Relaxed surfaces of NF17Mg2Li4Ba6 (Cmmm)

Miller indices refer to the conventional cell with roughly a = 5.6 Å, b = 16.9 Å, c = 8.2 Å. A slab's termination, or an adsorbate's site, needn't be the most stable one. Unless it was free, the lattice is the bulk crystal's, which may come from another functional.

A (010) slab (12 Ba, 34 F, 8 Li, 4 Mg and 2 N atoms), relaxed in r2SCAN:
60
Lattice="5.6569 0 0 0 8.2842 0 0 0 32.7523" pbc="T T F"
F 1.832 2.042 8.2
F 3.825 6.242 8.2
F 0 4.142 9.205
Ba 2.828 4.142 9.159
Li 0.282 2.122 9.294
Li 5.375 6.163 9.294
F 0 0 9.442
Ba 2.828 0 9.434
F 4.154 2.261 10.568
F 1.503 6.023 10.568
F 1.329 2.261 10.851
F 4.328 6.023 10.851
Ba 0 0 12.134
Mg 2.83 1.984 12.136
Ba 0 4.142 12.126
F 2.828 4.142 12.101
Mg 2.827 6.3 12.136
N 2.828 0 12.154
F 4.289 2.28 13.49
F 1.367 6.004 13.49
F 1.474 2.281 13.618
F 4.183 6.004 13.618
F 0 0 14.842
Ba 2.828 0 14.892
Li 0.007 2.079 14.999
Li 5.649 6.205 14.999
F 0 4.142 15.055
Ba 2.828 4.142 15.057
F 4.204 2.044 16.325
F 1.453 6.24 16.325
F 1.376 2.044 16.427
F 4.281 6.24 16.427
Ba 0 4.142 17.695
F 2.828 4.142 17.697
Li 2.836 2.079 17.754
Li 2.821 6.205 17.754
Ba 0 0 17.86
F 2.828 0 17.91
F 4.302 2.281 19.134
F 1.355 6.004 19.134
F 1.461 2.28 19.262
F 4.196 6.004 19.262
N 0 0 20.599
Ba 2.828 0 20.619
Mg 0.001 1.984 20.616
Ba 2.828 4.142 20.626
Mg 5.655 6.3 20.616
F 0 4.142 20.651
F 4.158 2.261 21.901
F 1.499 6.023 21.901
F 1.325 2.261 22.184
F 4.331 6.023 22.184
Ba 0 0 23.319
F 2.828 0 23.31
Li 3.11 2.122 23.459
F 2.828 4.142 23.548
Li 2.547 6.163 23.459
Ba 0 4.142 23.594
F 4.66 2.042 24.553
F 0.997 6.242 24.553

A (110) slab (12 Ba, 34 F, 8 Li, 4 Mg and 2 N atoms), relaxed in r2SCAN with the first 24 atoms held:
60
Lattice="8.2842 0 0 0 8.9356 0 0 0 26.532" pbc="T T F"
Ba 0 2.613 11.455
Ba 4.142 2.767 11.506
F 2.274 7.141 11.471
F 6.01 7.141 11.471
F 4.142 5.273 12.343
F 2.274 0.901 12.371
F 6.01 0.901 12.371
Li 2.078 5.325 12.36
Li 6.207 5.325 12.36
F 0 5.474 12.41
F 2.043 3.573 13.266
F 6.241 3.573 13.266
Ba 0 8.04 13.266
Ba 4.142 8.04 13.266
F 0 1.671 14.122
Li 2.078 1.82 14.172
Li 6.207 1.82 14.172
F 4.142 1.872 14.189
F 2.274 6.244 14.161
F 6.01 6.244 14.161
Ba 4.142 4.378 15.026
F 2.274 0.004 15.061
F 6.01 0.004 15.061
Ba 0 4.532 15.077
Ba 4.199 0.987 8.083
F 2.034 5.391 8.2
F 4.577 3.557 8.408
F 5.787 7.948 8.769
F 2.525 8.151 8.775
F 8.141 3.64 8.939
Li 1.678 3.76 8.918
Li 6.343 3.468 9.042
F 2.365 1.911 9.608
F 5.999 1.772 9.737
Ba 4.024 6.08 9.651
Ba 0.061 6.48 9.72
Mg 1.977 0.061 10.526
F 6.13 4.53 10.532
F 4.145 0.098 10.604
Mg 6.334 8.909 10.565
F 2.09 4.396 10.658
N 0.019 8.853 10.701
F 6.271 2.725 15.847
F 4.152 7.19 15.899
F 1.959 2.622 15.963
Mg 6.229 7.095 15.996
N 8.279 7.089 16.025
Mg 2.041 7.199 15.995
Ba 8.179 0.928 16.771
F 2.27 5.421 16.82
F 6.115 5.25 16.854
Ba 4.25 0.819 17.005
Li 2.167 3.725 17.453
F 4.002 3.325 17.581
Li 5.941 3.451 17.596
F 2.061 8.333 17.749
F 0.298 3.817 17.789
F 6.143 8.007 17.752
F 6.287 1.808 18.327
Ba 8.263 6.36 18.317

A (021) slab (24 Ba, 68 F, 16 Li, 8 Mg and 4 N atoms), relaxed in r2SCAN:
120
Lattice="5.6569 0 0 0 23.7042 0 0 0 27.649" pbc="T T F"
Ba 2.828 21.196 7.851
F 0 20.692 7.978
F 1.503 11.257 8.283
F 4.154 11.257 8.283
F 1.383 23.174 8.297
F 4.274 23.174 8.297
Li 2.828 17.11 8.592
Li 0 5.383 8.838
F 2.828 18.858 8.789
Ba 2.828 13.47 8.891
Ba 0 1.827 9.058
F 2.828 1.992 9.141
F 0 13.888 9.093
F 1.402 4.51 9.387
F 4.255 4.51 9.387
Mg 2.828 10.424 9.394
F 1.421 16.535 9.438
F 4.236 16.535 9.438
Mg 0 22.298 9.403
F 0 6.799 9.903
Ba 0 18.762 9.897
Ba 2.828 6.864 10.124
Li 2.828 3.511 10.249
F 1.513 9.136 10.198
F 4.144 9.136 10.198
Li 0 15.327 10.249
F 1.467 21.106 10.207
F 4.19 21.106 10.207
Ba 0 11.604 10.427
Ba 2.828 0.074 10.844
N 2.828 11.818 10.842
N 0 23.665 10.894
Li 0 8.349 11.247
F 1.39 2.565 11.523
F 4.267 2.565 11.523
F 1.457 14.512 11.495
F 4.2 14.512 11.495
Li 2.828 20.393 11.479
F 2.828 4.927 11.821
Ba 2.828 16.768 11.798
F 0 16.88 11.806
Ba 0 4.945 11.89
Mg 2.828 13.226 12.216
F 1.442 19.241 12.192
F 4.215 19.241 12.192
Mg 0 1.367 12.326
F 1.417 7.342 12.359
F 4.24 7.342 12.359
F 0 9.925 12.693
Ba 2.828 9.908 12.739
Ba 0 21.785 12.773
F 2.828 21.751 12.827
Li 0 18.206 13.233
Li 2.828 6.382 13.448
F 1.403 0.507 13.499
F 4.254 0.507 13.499
F 1.446 12.456 13.477
F 4.211 12.456 13.477
F 0 2.828 13.836
Ba 0 14.72 13.76
F 2.828 14.815 13.813
Ba 2.828 2.923 13.889
F 1.425 17.135 14.15
F 4.231 17.135 14.15
F 1.383 5.186 14.172
F 4.274 5.186 14.172
Li 0 11.261 14.201
Li 2.828 23.141 14.416
F 0 19.595 14.822
Ba 0 7.734 14.91
Ba 2.828 19.562 14.876
F 2.828 7.717 14.956
F 1.411 10.3 15.29
F 4.246 10.3 15.29
Mg 2.828 16.275 15.323
Mg 0 4.416 15.433
F 1.387 22.106 15.457
F 4.27 22.106 15.457
F 2.828 0.763 15.843
F 0 12.715 15.828
Ba 2.828 12.697 15.759
Ba 0 0.874 15.851
F 1.438 15.078 16.126
F 4.218 15.078 16.126
F 1.371 3.13 16.154
F 4.286 3.13 16.154
Li 0 20.954 16.17
Li 2.828 9.293 16.402
N 0 5.824 16.807
Ba 0 17.568 16.805
N 2.828 17.682 16.755
Ba 2.828 6.039 17.222
Li 2.828 2.316 17.4
Li 0 14.132 17.4
F 1.361 20.24 17.442
F 4.296 20.24 17.442
F 1.316 8.507 17.451
F 4.341 8.507 17.451
Ba 0 10.778 17.525
F 2.828 10.843 17.746
Ba 2.828 22.584 17.752
F 1.407 1.108 18.211
F 4.25 1.108 18.211
Mg 2.828 19.049 18.246
Mg 0 7.219 18.255
F 1.427 13.132 18.262
F 4.23 13.132 18.262
F 0 15.65 18.508
F 2.828 3.754 18.556
Ba 2.828 15.816 18.591
Ba 0 4.172 18.758
Li 2.828 12.26 18.811
F 0 22.489 18.86
Li 0 0.532 19.057
F 1.326 6.385 19.366
F 4.331 6.385 19.366
F 1.446 18.173 19.352
F 4.211 18.173 19.352
F 2.828 20.654 19.671
Ba 0 20.151 19.798

A (010) slab (18 Ba, 51 F, 12 Li, 6 Mg and 3 N atoms), relaxed in r2SCAN with the first 34 atoms held:
90
Lattice="5.6569 0 0 0 8.2842 0 0 0 41.2284" pbc="T T F"
F 1.414 2.043 16.376
F 4.243 2.043 16.376
F 1.414 6.241 16.376
F 4.243 6.241 16.376
Ba 0 4.142 17.698
F 2.828 4.142 17.697
Li 2.828 2.078 17.752
Li 2.828 6.207 17.752
Ba 0 0 17.859
F 2.828 0 17.908
F 1.411 2.274 19.193
F 4.246 2.274 19.193
F 1.411 6.01 19.193
F 4.246 6.01 19.193
N 0 0 20.614
Ba 2.828 0 20.614
Mg 0 1.98 20.614
F 0 4.142 20.614
Ba 2.828 4.142 20.614
Mg 0 6.305 20.614
F 1.411 2.274 22.035
F 4.246 2.274 22.035
F 1.411 6.01 22.035
F 4.246 6.01 22.035
F 2.828 0 23.32
Ba 0 0 23.369
Li 2.828 2.078 23.476
Ba 0 4.142 23.531
F 2.828 4.142 23.531
Li 2.828 6.207 23.476
F 1.414 2.043 24.852
F 4.243 2.043 24.852
F 1.414 6.241 24.852
F 4.243 6.241 24.852
F 1.834 2.042 8.196
F 3.823 6.242 8.196
F 0 4.142 9.199
Ba 2.828 4.142 9.16
Li 0.283 2.123 9.29
Li 5.374 6.161 9.29
F 0 0 9.44
Ba 2.828 0 9.434
F 4.158 2.262 10.574
F 1.498 6.022 10.574
F 1.333 2.262 10.843
F 4.324 6.022 10.843
Ba 0 0 12.134
Mg 2.827 1.984 12.136
Ba 0 4.142 12.127
F 2.828 4.142 12.099
Mg 2.829 6.3 12.136
N 2.828 0 12.154
F 4.275 2.282 13.508
F 1.382 6.002 13.508
F 1.46 2.284 13.6
F 4.197 6 13.6
F 0 0 14.841
Ba 2.828 0 14.894
Li 0.016 2.081 14.998
Li 5.641 6.203 14.998
F 0 4.142 15.057
Ba 2.828 4.142 15.057
Li 0.016 2.081 26.23
F 0 4.142 26.171
Ba 2.828 4.142 26.172
Li 5.641 6.203 26.23
Ba 2.828 0 26.334
F 0 0 26.388
F 1.46 2.284 27.629
F 4.197 6 27.629
F 4.275 2.282 27.72
F 1.382 6.002 27.72
Ba 0 0 29.095
N 2.828 0 29.074
Mg 2.827 1.984 29.093
Ba 0 4.142 29.101
F 2.828 4.142 29.129
Mg 2.829 6.3 29.093
F 1.333 2.262 30.385
F 4.324 6.022 30.385
F 4.158 2.262 30.654
F 1.498 6.022 30.654
F 0 0 31.789
Ba 2.828 0 31.794
Li 0.283 2.123 31.939
Li 5.374 6.161 31.939
F 0 4.142 32.029
Ba 2.828 4.142 32.068
F 1.834 2.042 33.032
F 3.823 6.242 33.032
